Relaxed structures: R-3m HgIn(11-20) on Cmce KO(010)

3 cells of HgIn(11-20) on 2 of KO(010), with [1-100] along [001]; the film is strained by +2.7% and +1.1% in the plane and −2.9% along its normal. The learned potential PET-MAD placed the film on the substrate, for up to three pairs of terminations. DFT then relaxed up to 6 Å on each side of the interface, with the rest of the substrate held and the rest of the film rigid, and the same atoms of each slab alone.

The interface (21 Hg, 21 In, 48 K and 48 O atoms), relaxed in r2SCAN+rVV10:
138
Lattice="6.4235 0 0 0 13.3273 0 0 0 46.08" pbc="T T F"
K 4.815 1.672 7.081
K 4.81 5.008 7.081
K 4.815 8.335 7.081
K 4.81 11.671 7.081
O 0.306 0.004 7.441
O 2.901 3.335 7.437
O 0.306 6.667 7.441
O 2.901 9.999 7.437
O 5.886 0.002 8.703
O 3.746 3.333 8.7
O 5.886 6.666 8.703
O 3.746 9.997 8.7
K 1.603 1.67 9.039
K 1.606 5.006 9.039
K 1.603 8.333 9.039
K 1.606 11.67 9.039
K 4.811 1.672 10.454
K 4.819 5.002 10.454
K 4.811 8.335 10.454
K 4.819 11.665 10.454
O 2.767 0 10.863
O 0.442 3.333 10.862
O 2.767 6.664 10.863
O 0.442 9.996 10.862
O 3.655 0 12.085
O 5.98 3.332 12.085
O 3.655 6.664 12.085
O 5.98 9.995 12.085
K 1.606 1.666 12.572
K 1.606 4.998 12.572
K 1.606 8.33 12.572
K 1.606 11.661 12.572
K 4.818 1.666 13.826
K 4.818 4.998 13.826
K 4.818 8.33 13.826
K 4.818 11.661 13.826
O 0.443 0 14.313
O 2.768 3.332 14.313
O 0.443 6.664 14.313
O 2.768 9.995 14.313
O 5.98 0 15.54
O 3.655 3.332 15.54
O 5.98 6.664 15.54
O 3.655 9.995 15.54
K 1.606 1.666 16.027
K 1.606 4.998 16.027
K 1.606 8.33 16.027
K 1.606 11.661 16.027
K 4.818 1.666 17.282
K 4.818 4.998 17.282
K 4.818 8.33 17.282
K 4.818 11.661 17.282
O 2.768 0 17.769
O 0.443 3.332 17.769
O 2.768 6.664 17.769
O 0.443 9.995 17.769
O 3.655 0 18.996
O 5.98 3.332 18.996
O 3.655 6.664 18.996
O 5.98 9.995 18.996
K 1.606 1.666 19.483
K 1.606 4.998 19.483
K 1.606 8.33 19.483
K 1.606 11.661 19.483
K 4.818 1.666 20.738
K 4.818 4.998 20.738
K 4.818 8.33 20.738
K 4.818 11.661 20.738
O 0.443 0 21.224
O 2.768 3.332 21.224
O 0.443 6.664 21.224
O 2.768 9.995 21.224
O 6.001 0.005 22.445
O 3.665 3.326 22.442
O 3.643 9.968 22.443
O 5.975 6.677 22.45
K 1.676 1.632 22.863
K 1.654 5.046 22.898
K 1.532 8.376 22.949
K 1.605 11.644 22.919
K 4.843 11.629 24.023
K 4.939 1.61 24.284
K 4.824 4.947 24.318
K 4.73 8.366 24.348
O 0.586 3.385 24.523
O 2.844 13.133 24.655
O 2.583 6.836 24.766
O 0.412 10.114 24.77
O 6.224 3.186 25.789
O 3.523 6.639 25.929
O 5.894 10.17 25.95
O 3.749 13.157 25.859
K 1.971 1.776 26.106
K 1.455 5.041 26.392
K 1.586 11.739 26.439
K 1.291 8.337 26.538
In 4.808 11.724 27.374
Hg 4.418 3.758 27.786
In 4.511 6.938 28
Hg 6.21 0.709 28.461
Hg 3.267 9.75 28.802
In 1.85 2.738 29.323
Hg 0.229 5.208 29.518
Hg 3.413 0.188 29.858
Hg 5.995 9.104 29.852
In 2.353 7.141 30.137
In 1.241 11.544 30.227
In 5.228 2.611 30.61
Hg 4.157 5.248 31.446
Hg 0.486 0.521 31.923
In 4.72 11.64 31.851
Hg 2.621 9.466 31.977
In 0.031 7.066 32.094
In 2.489 2.806 32.175
Hg 3.648 0.585 33.652
In 5.789 2.807 33.652
Hg 1.507 5.028 33.652
In 3.648 7.249 33.652
Hg 5.789 9.47 33.652
In 1.507 11.691 33.652
In 2.568 2.8 35.328
In 0.426 7.242 35.328
In 4.709 11.685 35.328
Hg 0.422 0.581 35.351
Hg 4.704 5.023 35.351
Hg 2.563 9.466 35.351
Hg 3.641 0.587 37.129
In 5.784 2.808 37.093
Hg 1.5 5.03 37.129
In 3.643 7.251 37.093
Hg 5.782 9.472 37.129
In 1.501 11.693 37.093
In 2.561 2.805 38.762
In 0.42 7.248 38.762
In 4.702 11.69 38.762
Hg 0.422 0.582 38.941
Hg 4.705 5.024 38.941
Hg 2.564 9.467 38.941

The strained slab of R-3m HgIn(11-20) alone (21 Hg and 21 In atoms), relaxed in r2SCAN+rVV10:
42
Lattice="6.4235 0 0 0 13.3273 0 0 0 24" pbc="T T F"
Hg 0.232 0.366 6.73
Hg 4.022 4.518 6.708
Hg 2.868 9.296 7.097
In 4.917 11.412 7.217
In 2.004 2.558 7.252
In 5.05 7.246 7.268
Hg 0.568 5.085 7.628
Hg 3.739 0.563 8.437
In 1.725 11.727 8.581
Hg 6.351 9.35 8.75
In 5.66 2.707 8.929
In 2.433 6.867 8.924
Hg 4.215 4.868 10.247
Hg 0.281 0.327 10.35
In 2.272 2.631 10.45
Hg 2.541 9.4 10.489
In 4.568 11.572 10.486
In 6.294 6.918 10.554
Hg 3.617 0.554 12.136
In 5.759 2.776 12.136
Hg 1.476 4.997 12.136
In 3.617 7.218 12.136
Hg 5.759 9.439 12.136
In 1.476 11.66 12.136
Hg 0.391 0.55 13.835
In 2.537 2.769 13.811
Hg 4.674 4.992 13.835
In 0.396 7.211 13.811
Hg 2.532 9.435 13.835
In 4.678 11.654 13.811
Hg 3.611 0.556 15.613
In 5.753 2.777 15.576
Hg 1.469 4.999 15.613
In 3.612 7.22 15.576
Hg 5.752 9.441 15.613
In 1.471 11.662 15.576
In 2.531 2.774 17.246
In 0.389 7.217 17.246
In 4.672 11.659 17.246
Hg 0.392 0.551 17.425
Hg 4.674 4.993 17.425
Hg 2.533 9.436 17.425
